Relaxed structures from a DFT study of an O vacancy holding one H in amorphous In-Ga-Zn oxide (In:Ga:Zn = 4:2:3)

They can include metastable forms and reference structures, such as a clean host or a free molecule. Learned potentials proposed many of the starting structures, and made any amorphous part.

A periodic cell (Ga16HIn32O95Zn24, charge +1), relaxed in r2SCAN:
168
Lattice="13.0345 0 0 0 13.0345 0 0 0 13.0345" pbc="T T T"
In 12.478 6.416 0.026
O 5.034 5.741 0.058
O 10.697 7.684 0.207
O 12.832 4.408 0.278
In 8.219 4.178 0.38
O 0.163 1.252 0.571
O 5.765 0.281 0.757
O 7.644 8.491 0.815
In 3.131 5.464 0.908
Zn 9.045 7.044 0.94
O 8.148 11.481 0.926
O 6.316 3.367 1
Zn 1.639 8.378 1.14
In 11.972 12.579 1.25
O 8.365 1.297 1.521
Zn 11.301 8.975 1.528
O 4.66 10.105 1.497
O 12.29 10.567 1.544
O 3.073 0.815 1.649
Ga 6.598 1.637 1.633
In 6.166 11.506 1.734
O 12.853 7.62 1.77
Ga 1.332 1.106 1.994
O 11.171 2.912 2.05
O 8.659 5.452 2.063
O 2.584 7.009 2.239
O 1.929 9.888 2.299
O 3.453 4.126 2.44
Zn 5.296 3.914 2.6
Zn 7.821 9.008 2.697
Zn 9.219 11.344 2.685
O 9.832 9.38 2.783
O 0.48 12.668 2.811
Ga 0.512 10.789 2.944
In 9.776 1.713 2.962
O 10.529 12.741 2.982
Zn 12.556 3.514 3.119
Zn 3.538 10.593 3.075
Zn 4.132 0.755 3.332
O 5.728 1.921 3.253
O 1.105 2.375 3.287
O 7.411 10.821 3.366
O 4.929 11.997 3.469
Ga 7.776 5.703 3.637
In 0.166 6.884 3.657
O 7.366 7.543 3.796
Ga 3.227 7.502 3.862
O 6.251 4.759 4.043
H 4.322 8.602 4.045
O 0.517 4.894 4.083
In 2.527 3.935 4.25
O 8.532 2.841 4.307
O 12.687 10.074 4.443
O 11.45 7.285 4.706
In 10.754 9.262 4.676
O 2.481 10.919 4.715
O 11.053 1.847 4.766
O 1.589 7.82 4.834
Zn 6.227 11.306 4.798
O 3.051 0.918 4.92
Zn 1.065 1.174 4.868
O 3.402 5.96 4.897
In 6.493 2.608 5.1
In 11.23 12.799 5.211
O 8.548 5.767 5.323
O 9.961 11.104 5.255
Ga 9.969 3.201 5.416
O 4.26 3.354 5.439
O 11.126 4.634 5.433
Ga 7.622 7.888 5.598
Zn 3.381 12.207 5.73
Ga 10.283 6.327 5.801
In 1.298 9.663 5.776
O 1.437 2.987 5.913
In 5.151 5.326 5.904
O 0.117 12.973 5.928
O 7.107 9.72 5.975
O 9.413 8.224 6.146
O 6.911 0.871 6.241
In 13.019 4.4 6.293
O 5.091 11.417 6.39
O 6.094 7.258 6.48
Zn 2.537 6.836 6.569
In 3.186 2.098 6.83
O 6.525 3.895 6.786
O 3.119 8.75 6.939
In 5.214 9.253 6.851
In 8.713 10.86 6.866
O 10.249 0.069 7.134
O 9.299 3.219 7.137
Zn 8.13 5.043 7.218
O 1.027 5.864 7.34
O 2.955 0.013 7.517
O 0.499 10.425 7.512
In 8.498 1.202 7.641
O 3.921 5.717 7.643
O 9.842 6.062 7.615
In 1.038 12.386 7.771
In 5.633 12.951 7.756
O 4.846 1.934 8.165
O 12.242 3.88 8.238
Ga 9.872 7.94 8.225
O 11.726 7.965 8.248
O 7.75 12.209 8.222
O 9.296 9.76 8.472
Ga 6.095 3.379 8.619
Ga 10.466 3.668 8.578
Zn 2.512 4.764 8.591
Ga 11.156 0.356 8.747
O 2.246 2.836 8.701
O 7.005 5.185 8.848
O 12.952 0.631 8.941
O 5.087 9.554 8.898
In 2.969 9.067 9.045
Zn 12.766 9.451 8.963
In 12.944 6.462 9.128
O 10.191 1.849 9.224
O 7.295 2.052 9.188
Zn 0.369 2.562 9.183
In 5.151 6.185 9.321
O 1.171 8.172 9.582
O 5.117 12.527 9.719
O 2.238 10.935 9.775
Zn 3.696 2.135 9.89
O 4.776 4.108 9.87
O 10.667 12.055 9.857
O 9.637 4.296 10.03
O 9.354 7.531 9.979
In 8.72 11.28 9.974
O 1.431 5.306 10.094
O 3.718 7.409 10.102
In 8.269 5.811 10.436
Ga 6 9.139 10.42
Ga 3.454 12.151 10.38
O 6.538 7.318 10.518
Zn 6.366 0.62 10.704
In 8.766 2.432 10.771
O 12.287 9.861 10.803
O 2.606 0.725 10.967
O 7.246 10.32 11.007
O 12.079 6.721 11.051
Zn 2.116 7.2 11.106
O 8.173 0.327 11.196
O 0.03 2.533 11.164
In 10.779 8.389 11.189
O 5.013 1.807 11.46
O 7.293 3.837 11.5
Zn 1.07 10.394 11.472
Ga 11.377 11.504 11.49
Zn 0.711 0.721 11.552
In 1.276 4.151 11.791
O 9.892 10.273 11.751
In 5.237 3.854 12.014
O 0.102 12.008 11.995
O 5.133 8.957 12.056
O 3.813 11.682 12.165
O 8.12 6.13 12.521
O 2.226 9.183 12.462
O 9.705 2.923 12.602
O 3.128 3.743 12.583
O 1.609 6.352 12.74
In 6.275 7.307 12.699
Zn 8.201 10.006 12.704
O 10.704 12.906 12.712
In 3.9 0.674 12.824
Ga 3.867 9.982 12.885
Zn 8.791 0.059 13.028
In 11.692 2.689 13.021

A periodic cell (Ga16HIn32O95Zn24, charge +1), relaxed in HSE06:
168
Lattice="13.0345 0 0 0 13.0345 0 0 0 13.0345" pbc="T T T"
O 5.059 5.732 0.024
In 12.519 6.423 0.054
O 10.731 7.662 0.238
O 12.836 4.418 0.266
In 8.208 4.167 0.371
O 0.117 1.253 0.58
O 5.751 0.288 0.799
O 7.662 8.47 0.787
In 3.176 5.48 0.902
Zn 9.054 7.017 0.916
O 8.119 11.476 0.913
O 6.316 3.365 1.01
Zn 1.678 8.396 1.178
In 11.947 12.582 1.266
O 8.362 1.303 1.533
O 4.67 10.104 1.491
O 3.052 0.831 1.625
Ga 6.6 1.645 1.649
Zn 11.314 8.968 1.552
O 12.269 10.581 1.566
In 6.154 11.506 1.736
O 12.895 7.605 1.803
Ga 1.314 1.112 1.978
O 11.16 2.939 2.048
O 8.642 5.433 2.05
O 2.736 7.07 2.192
O 1.92 9.937 2.293
O 3.445 4.163 2.455
Zn 5.284 3.901 2.614
Zn 7.821 9.007 2.67
Zn 9.198 11.361 2.664
O 9.828 9.404 2.783
O 0.467 12.679 2.796
In 9.769 1.752 2.959
Ga 0.496 10.803 2.952
O 10.499 12.772 2.996
Zn 12.554 3.515 3.127
Zn 3.533 10.591 3.077
Zn 4.123 0.758 3.313
O 5.73 1.924 3.269
O 1.106 2.389 3.265
O 7.399 10.82 3.351
O 4.916 11.997 3.462
Ga 7.762 5.698 3.621
In 0.125 6.895 3.706
O 7.347 7.534 3.757
Ga 3.24 7.502 3.869
O 6.245 4.756 4.05
O 0.503 4.911 4.093
H 4.318 8.623 4.119
O 8.531 2.852 4.321
In 2.515 3.952 4.253
O 12.695 10.042 4.438
O 11.425 7.317 4.713
In 10.741 9.299 4.667
O 2.484 10.911 4.739
Zn 1.07 1.188 4.845
O 11.043 1.896 4.753
O 1.59 7.82 4.819
Zn 6.201 11.297 4.784
O 3.049 0.923 4.91
O 3.396 5.965 4.906
In 6.498 2.62 5.105
In 11.174 12.856 5.214
O 8.538 5.776 5.304
O 9.969 11.13 5.303
Ga 9.963 3.238 5.426
O 4.241 3.364 5.441
O 11.114 4.676 5.486
Ga 7.599 7.882 5.554
Zn 3.383 12.216 5.735
Ga 10.248 6.375 5.797
In 1.303 9.656 5.772
O 1.43 3.003 5.901
In 5.139 5.322 5.905
O 7.058 9.711 5.943
O 0.073 12.988 5.866
O 9.376 8.278 6.067
O 6.919 0.893 6.249
In 13.009 4.398 6.315
O 6.082 7.253 6.444
O 5.09 11.426 6.403
Zn 2.534 6.821 6.579
In 3.178 2.097 6.818
O 6.511 3.901 6.786
In 5.195 9.236 6.836
In 8.673 10.775 6.841
O 3.114 8.736 6.951
O 10.268 0.153 7.137
O 9.3 3.224 7.149
Zn 8.118 5.051 7.218
O 1.011 5.861 7.355
O 2.886 0.031 7.493
O 0.519 10.44 7.502
In 8.498 1.198 7.636
O 9.771 6.15 7.598
O 3.928 5.712 7.654
In 0.974 12.422 7.682
In 5.664 12.949 7.745
O 4.843 1.914 8.142
O 12.231 3.824 8.225
O 7.781 12.179 8.188
Ga 9.882 7.931 8.285
O 11.733 7.959 8.289
O 9.267 9.719 8.459
Ga 6.09 3.363 8.61
Ga 10.471 3.609 8.597
Zn 2.516 4.755 8.605
O 2.255 2.827 8.689
Ga 11.143 0.356 8.767
O 12.935 0.624 8.92
O 7.002 5.174 8.858
O 5.111 9.507 8.879
Zn 12.794 9.458 8.96
In 3.001 9.042 9.053
O 7.295 2.041 9.172
Zn 0.382 2.549 9.195
In 12.982 6.492 9.162
O 10.177 1.833 9.265
In 5.155 6.16 9.334
O 1.197 8.178 9.591
O 5.115 12.533 9.69
O 2.299 10.87 9.827
Zn 3.697 2.096 9.875
O 4.785 4.088 9.866
In 8.736 11.243 9.944
O 10.66 12.034 9.852
O 9.623 4.288 10.012
O 9.389 7.516 10.035
O 1.427 5.293 10.102
O 3.731 7.385 10.107
In 8.278 5.806 10.427
Ga 6.021 9.12 10.407
Ga 3.473 12.129 10.387
O 6.55 7.303 10.508
Zn 6.36 0.618 10.694
In 8.75 2.431 10.779
O 12.296 9.852 10.804
O 2.616 0.692 10.978
O 7.261 10.314 10.975
O 12.129 6.737 11.086
Zn 2.139 7.224 11.139
O 8.162 0.353 11.206
O 0.062 2.538 11.18
In 10.817 8.375 11.226
O 5.003 1.793 11.469
O 7.284 3.808 11.51
Zn 1.085 10.39 11.47
Ga 11.379 11.485 11.492
Zn 0.716 0.715 11.569
O 9.901 10.243 11.737
In 1.291 4.162 11.805
In 5.234 3.835 12.007
O 5.162 8.948 12.046
O 0.099 12.001 11.983
O 3.869 11.673 12.165
O 8.124 6.102 12.503
O 2.248 9.177 12.477
O 9.712 2.937 12.595
O 3.139 3.767 12.584
In 6.293 7.294 12.681
Zn 8.203 10.007 12.686
O 10.689 12.846 12.728
In 3.912 0.648 12.827
O 1.632 6.335 12.754
Ga 3.895 9.969 12.876
Zn 8.782 0.057 13.028
In 11.692 2.723 13.028

A periodic cell (Ga16HIn32O95Zn24, net moment 1 μB), relaxed in r2SCAN:
168
Lattice="13.0345 0 0 0 13.0345 0 0 0 13.0345" pbc="T T T"
Zn 8.827 0.072 0.013
In 12.579 6.378 0.159
In 8.238 4.145 0.404
O 10.821 7.651 0.354
O 12.874 4.339 0.505
O 0.209 1.212 0.56
O 5.77 0.268 0.778
O 7.748 8.476 0.79
In 3.299 5.515 0.867
O 8.13 11.497 0.919
O 6.325 3.342 1.017
Zn 9.121 7.005 0.982
Zn 1.74 8.511 1.267
In 11.992 12.598 1.34
O 4.731 9.95 1.477
O 8.38 1.29 1.556
Zn 11.426 9.025 1.578
O 3.103 0.798 1.657
Ga 6.61 1.62 1.659
O 12.409 10.609 1.654
In 6.156 11.499 1.737
O 3.283 7.397 1.794
O 0.041 7.63 1.856
Ga 1.372 1.145 1.99
O 11.216 2.799 2.037
O 8.681 5.416 2.091
O 2.008 10.078 2.329
O 3.448 4.198 2.419
Ga 4.745 8.242 2.466
Zn 5.271 3.877 2.616
Zn 12.707 3.686 2.744
Zn 7.906 9 2.671
O 9.865 9.456 2.731
Zn 9.199 11.388 2.682
O 0.488 12.781 2.913
In 9.775 1.739 3.017
O 10.526 12.753 3.006
Ga 0.601 10.907 3.122
O 1.154 2.466 3.22
O 5.728 1.889 3.271
O 7.394 10.802 3.345
Zn 4.123 0.745 3.366
Zn 3.528 10.553 3.352
O 4.894 11.95 3.451
Ga 7.755 5.674 3.64
In 0.139 6.953 3.814
O 7.367 7.544 3.756
H 4.501 9.011 3.936
O 6.218 4.762 4.039
O 0.454 4.933 4.015
O 8.502 2.959 4.289
In 2.512 4.05 4.252
O 11.236 7.284 4.515
O 12.609 10.219 4.534
In 10.716 9.309 4.652
Zn 1.023 1.242 4.801
O 2.251 10.989 4.801
Zn 6.212 11.258 4.796
O 3.006 0.874 4.921
O 10.912 1.812 4.86
O 3.26 5.902 4.945
In 6.465 2.645 5.121
O 9.869 11.139 5.242
In 11.205 12.776 5.249
O 8.485 5.826 5.346
O 4.275 3.292 5.402
Ga 9.929 3.257 5.439
O 1.077 7.756 5.37
O 11.078 4.693 5.526
Ga 7.603 7.871 5.575
Ga 10.224 6.397 5.8
Zn 3.31 12.199 5.797
O 0.076 0.058 5.946
O 1.424 3.001 5.879
In 5.031 5.357 5.877
In 1.179 9.67 5.938
O 7.056 9.716 5.956
O 9.38 8.311 6.114
O 6.938 0.886 6.231
In 13.004 4.404 6.277
Zn 2.456 6.843 6.438
O 6.069 7.255 6.438
O 5.045 11.422 6.37
In 3.169 2.101 6.799
O 6.474 3.947 6.793
In 5.169 9.214 6.823
In 8.685 10.77 6.873
O 3.093 8.8 6.971
O 10.28 0.016 7.202
O 9.252 3.232 7.164
Zn 8.075 5.082 7.23
O 1.034 5.762 7.435
O 2.917 0.027 7.557
In 8.524 1.166 7.632
O 9.755 6.16 7.62
O 0.374 10.537 7.625
O 3.926 5.763 7.703
In 5.654 12.94 7.731
In 0.978 12.483 7.754
O 4.848 1.897 8.129
O 12.22 3.827 8.225
O 7.759 12.175 8.214
Ga 9.888 7.934 8.333
O 11.739 7.939 8.354
O 9.281 9.726 8.513
Ga 6.097 3.349 8.595
Ga 10.459 3.612 8.579
Zn 2.493 4.773 8.57
O 2.256 2.822 8.688
Ga 11.173 0.332 8.804
O 7.022 5.148 8.899
O 5.147 9.457 8.887
O 12.954 0.666 9.041
Zn 12.798 9.43 9.043
In 3.028 8.976 9.085
O 10.172 1.812 9.237
O 7.297 2.014 9.178
Zn 0.387 2.615 9.218
In 12.97 6.415 9.191
In 5.158 6.14 9.375
O 1.197 8.125 9.617
O 5.147 12.47 9.693
Zn 3.708 2.1 9.858
O 4.793 4.036 9.861
O 2.333 10.829 9.859
O 10.709 12.019 9.913
O 9.675 4.276 10.04
In 8.759 11.284 9.983
O 9.417 7.51 10.093
O 1.442 5.229 10.153
O 3.748 7.363 10.216
Ga 6.082 9.104 10.405
Ga 3.503 12.103 10.402
In 8.305 5.782 10.46
O 6.599 7.287 10.53
Zn 6.401 0.557 10.673
In 8.765 2.412 10.77
O 12.329 9.805 10.892
O 2.636 0.68 10.966
O 7.295 10.316 11.004
O 8.208 0.295 11.2
O 0.049 2.557 11.217
O 12.155 6.663 11.172
Zn 2.11 7.151 11.156
In 10.854 8.33 11.306
O 5.052 1.734 11.431
Zn 0.731 0.705 11.529
O 7.334 3.803 11.518
Zn 1.117 10.382 11.486
Ga 11.418 11.466 11.551
O 9.953 10.231 11.819
In 1.334 4.121 11.898
In 5.276 3.77 11.981
O 5.218 8.953 12.046
O 0.143 11.993 11.977
O 3.893 11.661 12.207
O 8.213 6.094 12.548
O 2.243 9.154 12.484
O 9.718 2.883 12.601
O 3.195 3.65 12.62
In 6.351 7.281 12.716
Zn 8.242 10.013 12.709
In 3.91 0.683 12.827
O 1.653 6.211 12.77
Ga 3.897 9.927 12.823
O 10.744 12.884 12.767
O 5.123 5.676 12.909
In 11.704 2.628 13.01

A periodic cell (Ga16HIn32O95Zn24, net moment 1 μB), relaxed in HSE06:
168
Lattice="13.0345 0 0 0 13.0345 0 0 0 13.0345" pbc="T T T"
Zn 8.807 0.063 0.006
In 12.616 6.394 0.172
In 8.229 4.128 0.404
O 12.885 4.369 0.425
O 10.839 7.625 0.366
O 0.139 1.227 0.581
O 5.749 0.27 0.82
O 7.768 8.458 0.764
In 3.314 5.51 0.874
O 8.096 11.485 0.901
O 6.325 3.338 1.032
Zn 9.124 6.974 0.954
Zn 1.776 8.484 1.286
In 11.963 12.594 1.333
O 4.739 9.953 1.465
O 3.069 0.826 1.636
O 8.372 1.291 1.562
Zn 11.419 9.009 1.587
O 12.386 10.605 1.611
Ga 6.605 1.623 1.676
In 6.145 11.496 1.741
O 3.318 7.381 1.812
O 0.056 7.616 1.883
Ga 1.337 1.145 1.982
O 11.174 2.892 2.042
O 8.667 5.395 2.08
O 2.006 10.066 2.334
O 3.433 4.212 2.44
Ga 4.779 8.246 2.445
Zn 5.254 3.862 2.633
Zn 7.912 9.007 2.644
Zn 9.181 11.413 2.65
O 9.861 9.488 2.72
Zn 12.644 3.637 2.904
O 0.477 12.752 2.867
In 9.765 1.778 3.001
O 10.5 12.789 3.007
Ga 0.569 10.883 3.061
O 1.132 2.45 3.231
Zn 4.109 0.741 3.346
O 5.727 1.889 3.287
O 7.392 10.812 3.336
Zn 3.515 10.547 3.363
O 4.883 11.947 3.442
Ga 7.733 5.673 3.617
O 7.324 7.537 3.699
In 0.127 6.954 3.84
H 4.54 9.002 3.924
O 6.212 4.754 4.046
O 0.442 4.937 4.066
O 8.503 2.947 4.311
In 2.508 4.059 4.271
O 11.236 7.311 4.512
O 12.645 10.139 4.474
In 10.718 9.342 4.623
Zn 1.049 1.244 4.816
O 10.936 1.877 4.819
O 2.297 10.971 4.844
Zn 6.185 11.257 4.784
O 3.018 0.88 4.923
O 3.257 5.886 4.973
In 6.462 2.654 5.13
O 8.475 5.842 5.314
O 9.921 11.16 5.302
In 11.159 12.853 5.253
O 4.271 3.293 5.417
Ga 9.928 3.285 5.449
O 1.071 7.742 5.392
Ga 7.569 7.867 5.512
O 11.068 4.729 5.566
Ga 10.196 6.443 5.774
Zn 3.325 12.212 5.821
O 0.049 0.043 5.893
O 1.425 3.015 5.887
In 5.024 5.352 5.887
In 1.188 9.66 5.912
O 7.004 9.709 5.92
O 9.326 8.376 5.985
O 6.944 0.912 6.247
In 12.996 4.405 6.311
O 6.058 7.252 6.401
O 5.058 11.441 6.392
Zn 2.452 6.835 6.454
In 3.171 2.103 6.804
O 6.471 3.953 6.797
In 5.162 9.201 6.822
In 8.662 10.663 6.832
O 3.109 8.785 6.983
O 10.307 0.135 7.195
O 9.261 3.234 7.173
Zn 8.066 5.101 7.227
O 2.856 0.052 7.549
O 1.017 5.758 7.466
In 8.523 1.167 7.63
O 9.695 6.254 7.581
O 0.407 10.533 7.602
O 3.942 5.748 7.72
In 0.932 12.494 7.694
In 5.692 12.943 7.729
O 4.853 1.885 8.123
O 12.212 3.75 8.204
O 7.803 12.136 8.165
Ga 9.905 7.913 8.42
O 11.748 7.934 8.409
O 9.257 9.672 8.495
Ga 6.101 3.342 8.591
Ga 10.463 3.566 8.596
Zn 2.493 4.772 8.581
O 2.269 2.824 8.69
Ga 11.161 0.34 8.823
O 7.024 5.146 8.907
O 5.171 9.435 8.876
O 12.944 0.645 9.021
Zn 12.822 9.446 9.036
In 3.056 8.974 9.083
O 7.302 2.008 9.167
Zn 0.402 2.59 9.222
In 13.025 6.462 9.231
O 10.165 1.805 9.287
In 5.16 6.119 9.389
O 1.23 8.154 9.632
O 5.15 12.487 9.675
Zn 3.713 2.083 9.856
O 4.814 4.025 9.87
O 2.38 10.8 9.888
In 8.762 11.248 9.938
O 10.691 12 9.894
O 9.665 4.275 10.025
O 1.458 5.246 10.166
O 3.77 7.366 10.209
O 9.443 7.477 10.158
Ga 6.093 9.083 10.398
Ga 3.519 12.102 10.403
In 8.3 5.764 10.468
O 6.603 7.27 10.534
Zn 6.392 0.575 10.672
In 8.76 2.41 10.783
O 12.337 9.811 10.886
O 2.646 0.662 10.982
O 7.309 10.303 10.968
O 8.193 0.319 11.206
O 0.079 2.558 11.222
O 12.206 6.697 11.196
Zn 2.151 7.202 11.197
In 10.888 8.325 11.333
Zn 0.728 0.709 11.536
O 5.04 1.733 11.457
O 7.327 3.771 11.533
Zn 1.125 10.39 11.486
Ga 11.41 11.451 11.54
O 9.959 10.198 11.794
In 1.345 4.141 11.891
In 5.273 3.765 11.988
O 5.238 8.947 12.042
O 0.131 12 11.96
O 3.929 11.658 12.202
O 8.195 6.06 12.544
O 2.259 9.162 12.498
O 9.731 2.894 12.602
O 3.197 3.687 12.617
In 6.356 7.271 12.716
Zn 8.245 10.008 12.684
In 3.915 0.659 12.835
O 1.683 6.24 12.794
Ga 3.917 9.924 12.811
O 10.713 12.808 12.774
O 5.135 5.67 12.916
In 11.712 2.696 13.026

A periodic cell (Ga16HIn32O95Zn24, charge -1), relaxed in r2SCAN:
168
Lattice="13.0345 0 0 0 13.0345 0 0 0 13.0345" pbc="T T T"
In 12.688 6.377 0.187
O 10.752 7.561 0.32
In 8.265 4.028 0.42
O 0.231 1.193 0.547
O 12.994 4.351 0.599
O 7.693 8.457 0.742
O 5.736 0.352 0.768
Zn 9.014 6.954 0.904
O 8.134 11.557 0.888
O 6.235 3.446 1.005
In 3.672 6.163 1.106
Zn 1.641 8.64 1.278
O 8.365 1.559 1.427
In 11.893 12.714 1.351
Zn 11.293 9.03 1.489
O 4.659 10.134 1.528
Ga 6.555 1.71 1.624
O 12.199 10.691 1.649
O 3.071 0.616 1.688
In 6.148 11.557 1.701
O 12.913 7.775 1.78
Ga 1.371 1.096 1.988
O 11.31 2.746 2.008
O 8.741 5.335 2.086
O 1.899 10.307 2.15
O 3.443 4.455 2.355
O 2.412 7.275 2.52
Zn 5.236 3.99 2.615
Zn 7.809 8.974 2.61
Zn 12.808 3.712 2.671
O 9.816 9.433 2.73
Zn 9.181 11.363 2.655
In 9.771 1.828 2.979
Zn 3.513 10.765 3.041
Ga 0.468 10.949 3.021
O 0.367 12.833 2.962
O 10.41 12.82 2.997
O 1.231 2.471 3.185
Zn 4.138 0.783 3.34
O 5.704 1.983 3.256
O 7.389 10.782 3.301
O 4.964 12.044 3.484
Ga 7.803 5.624 3.624
In 0.276 6.99 3.673
O 7.367 7.479 3.682
O 0.522 4.969 4.017
O 6.244 4.753 4.081
Ga 3.223 7.635 4.115
In 2.542 4.053 4.186
O 8.546 3.017 4.285
H 4.354 8.693 4.263
O 12.716 10.126 4.482
In 10.775 9.316 4.586
O 11.509 7.343 4.696
O 2.459 10.915 4.725
Zn 1.036 1.255 4.797
O 10.95 1.882 4.827
Zn 6.228 11.246 4.766
O 3.028 0.904 4.907
O 3.399 6.022 5.02
In 6.509 2.669 5.092
O 1.56 7.867 5.058
O 8.551 5.817 5.326
O 9.994 11.148 5.285
In 11.211 12.865 5.255
Ga 9.972 3.319 5.446
O 4.246 3.403 5.42
Ga 7.625 7.84 5.477
O 11.124 4.749 5.572
O 1.434 3.036 5.833
Ga 10.267 6.467 5.803
Zn 3.38 12.197 5.75
O 0.114 0.029 5.936
O 9.395 8.337 5.941
In 1.284 9.735 5.889
O 7.077 9.683 5.898
In 5.143 5.348 6.015
O 7.008 0.889 6.155
In 0.018 4.453 6.289
O 6.124 7.249 6.413
O 5.102 11.396 6.368
In 3.174 2.084 6.764
O 6.559 3.917 6.805
Zn 2.574 6.849 6.768
In 8.732 10.639 6.825
In 5.246 9.205 6.873
O 3.143 8.787 7.014
O 10.37 0.141 7.209
O 9.332 3.25 7.179
Zn 8.1 5.108 7.321
O 1.093 5.806 7.446
O 2.915 13.027 7.499
In 8.572 1.17 7.567
O 9.71 6.238 7.608
O 0.426 10.486 7.598
In 5.744 12.908 7.694
O 3.998 5.774 7.814
In 0.993 12.465 7.784
O 4.896 1.825 8.017
O 7.856 12.125 8.13
O 12.283 3.975 8.317
O 11.791 7.848 8.441
Ga 9.946 7.875 8.48
O 9.313 9.641 8.506
O 2.263 2.781 8.615
Ga 6.124 3.289 8.586
Ga 10.513 3.649 8.616
Zn 2.662 4.676 8.703
Ga 11.223 0.37 8.84
O 5.194 9.519 8.905
O 6.959 5.112 8.974
Zn 12.873 9.363 9.045
O 13.007 0.7 9.06
O 7.365 1.973 9.101
In 3.067 9.039 9.121
O 10.303 1.875 9.312
Zn 0.44 2.68 9.291
In 0.044 6.328 9.274
O 1.261 8.078 9.622
O 5.188 12.378 9.626
Zn 3.744 1.995 9.783
O 4.73 3.847 9.765
In 5.109 6.019 9.755
O 2.316 10.856 9.845
In 8.815 11.26 9.946
O 10.768 11.986 9.869
O 9.605 4.323 9.993
O 3.787 7.491 10.242
O 9.468 7.454 10.213
O 1.603 5.168 10.27
Ga 6.104 9.124 10.441
Ga 3.539 12.104 10.377
In 8.235 5.787 10.54
O 6.64 7.346 10.583
Zn 6.45 0.363 10.697
In 8.795 2.388 10.737
O 2.625 0.657 10.819
O 12.377 9.789 10.892
O 7.325 10.372 10.987
O 8.278 0.251 11.144
O 12.275 6.652 11.225
Zn 2.218 7.135 11.231
O 5.136 1.571 11.321
O 0.186 2.628 11.27
In 10.929 8.313 11.354
Zn 0.762 0.715 11.47
Zn 1.157 10.399 11.509
Ga 11.441 11.463 11.548
O 7.34 3.625 11.559
O 9.99 10.222 11.84
O 0.159 12.008 11.932
In 5.26 3.584 11.962
O 4.866 5.609 11.991
In 1.617 4.099 12.111
O 5.234 9.048 12.077
O 3.852 11.735 12.189
O 9.841 2.96 12.512
O 2.28 9.158 12.531
O 3.251 2.973 12.602
O 7.989 5.981 12.613
Zn 8.229 10.001 12.7
O 10.738 12.919 12.711
In 3.816 0.817 12.789
In 6.094 7.202 12.798
O 1.858 6.182 12.889
Ga 3.925 10.022 12.882
Zn 8.828 0.119 13.025
In 11.801 2.686 12.961
